Relaxed structures: Fm-3m LiCl(100) on Pnma SrSnO3(101)

5 cells of LiCl(100) on 1 of SrSnO3(101), with [031] along [010]; the film is strained by +0.6% and +0.6% in the plane and −0.2% along its normal. The learned potential PET-MAD placed the film on the substrate, for up to three pairs of terminations. DFT then relaxed up to 6 Å on each side of the interface, with the rest of the substrate held and the rest of the film rigid, and the same atoms of each slab alone.

The interface (40 Cl, 40 Li, 60 O, 20 Sn and 20 Sr atoms), relaxed in r2SCAN+rVV10:
180
Lattice="8.081 0 0 0 8.0872 0 0 0 53.76" pbc="T T F"
O 2.021 4.261 7.337
O 6.061 0.307 7.392
O 4.309 6.067 7.402
O 7.816 6.067 7.402
Sn 0.033 4.073 7.612
Sn 4.007 4.073 7.613
Sn 4.062 8.065 7.618
Sn 8.059 8.065 7.617
O 0.168 2.026 7.804
O 3.878 2.026 7.806
O 6.061 3.88 7.814
O 2.02 7.936 7.798
Sr 6.06 5.993 9.432
Sr 6.062 1.93 9.459
Sr 2.019 2.12 9.6
O 0.27 4.277 9.609
O 3.769 4.28 9.61
Sr 2.02 6.144 9.646
O 4.308 7.83 9.612
O 7.811 7.834 9.611
O 2.02 0.226 11.283
O 4.337 2.021 11.354
O 7.784 2.02 11.353
O 6.061 4.379 11.395
Sn 0.002 0.001 11.623
Sn 4.039 0.001 11.622
Sn 0 4.037 11.624
Sn 4.04 4.037 11.624
O 2.02 3.704 11.831
O 0.282 6.062 11.88
O 3.758 6.062 11.88
O 6.061 7.866 11.935
Sr 6.061 1.936 13.513
O 0.282 0.262 13.636
O 3.758 0.262 13.636
O 4.323 3.778 13.639
O 7.799 3.778 13.639
Sr 6.061 5.938 13.554
Sr 2.02 6.189 13.722
Sr 2.02 2.104 13.763
O 2.02 4.261 15.341
O 6.061 0.317 15.44
O 4.323 6.065 15.396
O 7.799 6.065 15.396
Sn 0 4.042 15.659
Sn 4.04 4.042 15.659
Sn 0 8.086 15.659
Sn 4.04 8.086 15.659
O 0.282 2.019 15.923
O 3.758 2.019 15.923
O 2.02 7.767 15.879
O 6.061 3.823 15.978
Sr 6.061 1.895 17.597
Sr 6.061 5.98 17.556
O 0.282 4.306 17.68
O 3.758 4.306 17.68
O 4.323 7.822 17.683
O 7.799 7.822 17.683
Sr 2.02 2.146 17.765
Sr 2.02 6.148 17.806
O 2.02 0.218 19.384
O 4.323 2.022 19.439
O 7.799 2.022 19.439
O 6.061 4.361 19.484
Sn 0 4.043 19.703
Sn 4.04 4.043 19.703
Sn 0 8.086 19.703
Sn 4.04 8.086 19.703
O 2.02 3.724 19.922
O 0.282 6.063 19.967
O 3.758 6.063 19.967
O 6.061 7.867 20.022
Sr 6.066 1.948 21.578
Sr 6.062 5.934 21.598
O 0.279 0.294 21.72
O 3.748 0.286 21.718
O 4.291 3.752 21.722
O 7.841 3.764 21.724
Sr 2.018 2.116 21.848
Sr 2.017 6.191 21.8
O 4.321 6.064 23.402
O 7.795 6.075 23.404
O 6.051 0.338 23.487
O 2.03 4.298 23.502
Sn 4.028 0 23.741
Sn 8.08 0.012 23.748
Sn 4.057 4.041 23.748
Sn 0.002 4.056 23.756
O 2.011 7.752 23.925
O 0.319 2.036 24.047
O 6.072 3.757 23.976
O 3.728 2.022 24.051
Sr 6.064 6.028 25.369
Sr 6.041 1.824 25.587
Sr 2.062 6.064 25.708
O 4.309 7.805 25.734
O 7.74 7.874 25.736
Sr 2.018 2.272 25.829
O 3.906 4.322 25.762
O 0.195 4.378 25.763
Li 4.27 4.236 27.577
Li 7.999 4.377 27.592
Li 4.211 7.799 27.558
Li 7.789 7.925 27.554
Cl 4.363 1.945 28.14
Cl 7.74 2.151 28.134
Cl 1.916 7.783 28.183
Cl 6.046 5.99 28.261
Cl 2.146 4.423 28.466
Li 2.008 2.026 29.003
Cl 6.787 0.389 31.132
Cl 1.905 1.996 31.232
Cl 5.114 3.647 31.16
Li 2.695 4.568 31.162
Cl 0.25 5.241 31.195
Li 5.947 6.054 31.204
Cl 3.558 6.906 31.164
Li 4.458 1.216 31.282
Li 7.455 2.829 31.259
Li 1.113 7.577 31.274
Li 6.756 0.402 33.718
Cl 4.332 1.211 33.718
Li 1.907 2.02 33.718
Cl 7.564 2.828 33.718
Li 5.14 3.637 33.718
Cl 2.715 4.446 33.718
Li 0.291 5.255 33.718
Cl 5.948 6.063 33.718
Li 3.523 6.872 33.718
Cl 1.099 7.681 33.718
Cl 6.756 0.402 36.255
Li 4.332 1.211 36.255
Cl 1.907 2.02 36.255
Li 7.564 2.828 36.255
Cl 5.14 3.637 36.255
Li 2.715 4.446 36.255
Cl 0.291 5.255 36.255
Li 5.948 6.063 36.255
Cl 3.523 6.872 36.255
Li 1.099 7.681 36.255
Li 6.756 0.402 38.792
Cl 4.332 1.211 38.792
Li 1.907 2.02 38.792
Cl 7.564 2.828 38.792
Li 5.14 3.637 38.792
Cl 2.715 4.446 38.792
Li 0.291 5.255 38.792
Cl 5.948 6.063 38.792
Li 3.523 6.872 38.792
Cl 1.099 7.681 38.792
Cl 6.756 0.402 41.329
Li 4.332 1.211 41.329
Cl 1.907 2.02 41.329
Li 7.564 2.828 41.329
Cl 5.14 3.637 41.329
Li 2.715 4.446 41.329
Cl 0.291 5.255 41.329
Li 5.948 6.063 41.329
Cl 3.523 6.872 41.329
Li 1.099 7.681 41.329
Cl 4.33 1.209 43.837
Cl 7.563 2.826 43.837
Cl 2.714 4.444 43.837
Cl 5.947 6.061 43.837
Cl 1.098 7.678 43.837
Li 6.767 0.408 43.902
Li 1.918 2.025 43.902
Li 5.15 3.643 43.902
Li 0.302 5.26 43.902
Li 3.534 6.878 43.902
Li 4.336 1.213 46.26
Li 7.568 2.831 46.26
Li 2.72 4.448 46.26
Li 5.952 6.066 46.26
Li 1.103 7.683 46.26
Cl 6.758 0.401 46.435
Cl 1.909 2.018 46.435
Cl 5.142 3.635 46.435
Cl 0.293 5.253 46.435
Cl 3.525 6.87 46.435

The strained slab of Fm-3m LiCl(100) alone (40 Cl and 40 Li atoms), relaxed in r2SCAN+rVV10:
80
Lattice="8.081 0 0 0 8.0872 0 0 0 32" pbc="T T F"
Cl 4.325 1.212 7.088
Cl 7.56 2.832 7.09
Cl 2.712 4.446 7.089
Cl 5.941 6.063 7.096
Cl 1.091 7.68 7.092
Li 6.757 0.405 7.276
Li 1.903 2.017 7.276
Li 5.122 3.643 7.276
Li 0.291 5.251 7.275
Li 3.522 6.878 7.275
Li 4.331 1.213 9.615
Li 7.56 2.834 9.612
Li 2.714 4.451 9.615
Li 5.946 6.067 9.606
Li 1.096 7.683 9.614
Cl 6.754 0.404 9.686
Cl 1.904 2.024 9.686
Cl 5.135 3.641 9.685
Cl 0.289 5.257 9.682
Cl 3.52 6.873 9.685
Li 6.752 0.406 12.195
Cl 4.328 1.215 12.195
Li 1.904 2.024 12.195
Cl 7.56 2.832 12.195
Li 5.136 3.641 12.195
Cl 2.712 4.45 12.195
Li 0.287 5.258 12.195
Cl 5.944 6.067 12.195
Li 3.52 6.876 12.195
Cl 1.095 7.685 12.195
Cl 6.752 0.406 14.732
Li 4.328 1.215 14.732
Cl 1.904 2.024 14.732
Li 7.56 2.832 14.732
Cl 5.136 3.641 14.732
Li 2.712 4.45 14.732
Cl 0.287 5.258 14.732
Li 5.944 6.067 14.732
Cl 3.52 6.876 14.732
Li 1.095 7.685 14.732
Li 6.752 0.406 17.268
Cl 4.328 1.215 17.268
Li 1.904 2.024 17.268
Cl 7.56 2.832 17.268
Li 5.136 3.641 17.268
Cl 2.712 4.45 17.268
Li 0.287 5.258 17.268
Cl 5.944 6.067 17.268
Li 3.52 6.876 17.268
Cl 1.095 7.685 17.268
Cl 6.752 0.406 19.805
Li 4.328 1.215 19.805
Cl 1.904 2.024 19.805
Li 7.56 2.832 19.805
Cl 5.136 3.641 19.805
Li 2.712 4.45 19.805
Cl 0.287 5.258 19.805
Li 5.944 6.067 19.805
Cl 3.52 6.876 19.805
Li 1.095 7.685 19.805
Cl 4.327 1.213 22.314
Cl 7.559 2.83 22.314
Cl 2.711 4.448 22.314
Cl 5.943 6.065 22.314
Cl 1.094 7.683 22.314
Li 6.763 0.412 22.379
Li 1.915 2.029 22.379
Li 5.147 3.647 22.379
Li 0.298 5.264 22.379
Li 3.531 6.881 22.379
Li 4.332 1.217 24.737
Li 7.565 2.835 24.737
Li 2.716 4.452 24.737
Li 5.949 6.069 24.737
Li 1.1 7.687 24.737
Cl 6.754 0.405 24.912
Cl 1.906 2.022 24.912
Cl 5.138 3.639 24.912
Cl 0.289 5.257 24.912
Cl 3.522 6.874 24.912

The interface (40 Cl, 40 Li, 60 O, 20 Sn and 20 Sr atoms), relaxed in r2SCAN+rVV10:
180
Lattice="8.081 0 0 0 8.0872 0 0 0 53.76" pbc="T T F"
O 0.258 4.17 7.297
O 3.778 4.174 7.299
O 4.309 7.912 7.284
O 7.806 7.91 7.284
Sr 6.062 1.773 7.385
Sr 6.06 6.12 7.417
Sr 2.023 2.265 7.505
Sr 2.019 6.069 7.54
O 2.019 0.289 9.005
O 4.381 2.014 9.13
O 7.738 2.013 9.129
O 6.059 4.418 9.159
Sn 4.045 4.041 9.313
Sn 8.075 4.04 9.312
Sn 0.012 8.077 9.302
Sn 4.026 8.078 9.302
O 2.019 3.67 9.569
O 0.346 6.059 9.556
O 3.693 6.06 9.556
O 6.06 7.787 9.606
Sr 6.059 1.936 11.232
O 0.281 0.242 11.333
O 3.758 0.243 11.333
O 4.326 3.792 11.342
O 7.793 3.792 11.342
Sr 6.061 5.927 11.291
Sr 2.019 6.191 11.45
Sr 2.019 2.088 11.488
O 2.02 4.261 13.041
O 6.061 0.317 13.141
O 4.323 6.065 13.096
O 7.799 6.065 13.096
Sn 0 4.042 13.36
Sn 4.04 4.042 13.36
Sn 0 8.086 13.36
Sn 4.04 8.086 13.36
O 0.282 2.019 13.624
O 3.758 2.019 13.624
O 2.02 7.767 13.579
O 6.061 3.823 13.679
Sr 6.061 1.895 15.298
Sr 6.061 5.98 15.257
O 0.282 4.306 15.381
O 3.758 4.306 15.381
O 4.323 7.822 15.383
O 7.799 7.822 15.383
Sr 2.02 2.146 15.466
Sr 2.02 6.148 15.507
O 2.02 0.218 17.085
O 4.323 2.022 17.14
O 7.799 2.022 17.14
O 6.061 4.361 17.185
Sn 0 4.043 17.404
Sn 4.04 4.043 17.404
Sn 0 8.086 17.404
Sn 4.04 8.086 17.404
O 2.02 3.724 17.623
O 0.282 6.063 17.668
O 3.758 6.063 17.668
O 6.061 7.867 17.723
Sr 6.061 1.937 19.3
Sr 6.061 5.939 19.342
O 0.282 0.263 19.424
O 3.758 0.263 19.424
O 4.323 3.779 19.427
O 7.799 3.779 19.427
Sr 2.02 6.19 19.509
Sr 2.02 2.105 19.551
O 2.019 4.242 21.126
O 6.063 0.325 21.235
O 4.32 6.074 21.156
O 7.804 6.072 21.151
Sn 4.048 0.002 21.443
Sn 4.042 4.053 21.436
Sn 8.076 4.051 21.435
Sn 8.077 8.086 21.444
O 0.261 2.022 21.705
O 3.778 2.025 21.703
O 2.023 7.779 21.694
O 6.059 3.832 21.762
Sr 6.059 5.938 23.335
Sr 6.062 1.936 23.441
O 0.246 4.38 23.444
O 3.78 4.388 23.447
Sr 2.02 2.158 23.492
O 4.349 7.795 23.465
O 7.795 7.769 23.466
Sr 2.018 6.162 23.658
O 4.139 2.039 25.122
O 7.986 2.016 25.112
O 2.031 0.258 25.206
O 6.049 4.188 25.181
Sn 4.08 0.019 25.445
Sn 8.063 4.039 25.445
Sn 8.066 8.08 25.446
Sn 4.034 4.062 25.452
O 2.007 3.684 25.576
O 0.248 6.058 25.821
O 3.802 6.092 25.813
O 6.076 8.048 25.874
Li 2.017 1.965 26.537
Li 6.121 0.272 27.735
Li 0.12 6.037 27.723
Li 3.971 6.151 27.705
Cl 0.417 0.331 27.967
Cl 3.76 0.446 27.975
Cl 8.057 3.647 28.014
Cl 3.838 3.808 28.029
Cl 6.093 6.277 28.823
Li 5.941 4.012 28.912
Cl 7.025 0.602 31.247
Cl 2.205 2.155 31.207
Cl 5.455 3.702 31.196
Cl 0.593 5.397 31.201
Li 6.24 6.325 31.233
Li 4.553 1.268 31.347
Li 2.941 4.573 31.336
Cl 3.742 6.982 31.268
Li 1.367 7.838 31.32
Li 7.959 2.942 31.358
Li 7.036 0.539 33.778
Cl 4.612 1.347 33.778
Li 2.187 2.156 33.778
Cl 7.844 2.965 33.778
Li 5.42 3.773 33.778
Cl 2.995 4.582 33.778
Li 0.571 5.391 33.778
Cl 6.228 6.2 33.778
Li 3.803 7.008 33.778
Cl 1.379 7.817 33.778
Cl 7.036 0.539 36.315
Li 4.612 1.347 36.315
Cl 2.187 2.156 36.315
Li 7.844 2.965 36.315
Cl 5.42 3.773 36.315
Li 2.995 4.582 36.315
Cl 0.571 5.391 36.315
Li 6.228 6.2 36.315
Cl 3.803 7.008 36.315
Li 1.379 7.817 36.315
Li 7.036 0.539 38.852
Cl 4.612 1.347 38.852
Li 2.187 2.156 38.852
Cl 7.844 2.965 38.852
Li 5.42 3.773 38.852
Cl 2.995 4.582 38.852
Li 0.571 5.391 38.852
Cl 6.228 6.2 38.852
Li 3.803 7.008 38.852
Cl 1.379 7.817 38.852
Cl 7.036 0.539 41.389
Li 4.612 1.347 41.389
Cl 2.187 2.156 41.389
Li 7.844 2.965 41.389
Cl 5.42 3.773 41.389
Li 2.995 4.582 41.389
Cl 0.571 5.391 41.389
Li 6.228 6.2 41.389
Cl 3.803 7.008 41.389
Li 1.379 7.817 41.389
Cl 4.61 1.345 43.898
Cl 7.843 2.962 43.898
Cl 2.994 4.58 43.898
Cl 6.226 6.197 43.898
Cl 1.378 7.815 43.898
Li 7.047 0.544 43.962
Li 2.198 2.162 43.962
Li 5.43 3.779 43.962
Li 0.582 5.396 43.962
Li 3.814 7.014 43.962
Li 4.616 1.35 46.32
Li 7.848 2.967 46.32
Li 3 4.585 46.32
Li 6.232 6.202 46.32
Li 1.383 7.819 46.32
Cl 7.038 0.537 46.495
Cl 2.189 2.154 46.495
Cl 5.422 3.772 46.495
Cl 0.573 5.389 46.495
Cl 3.805 7.007 46.495
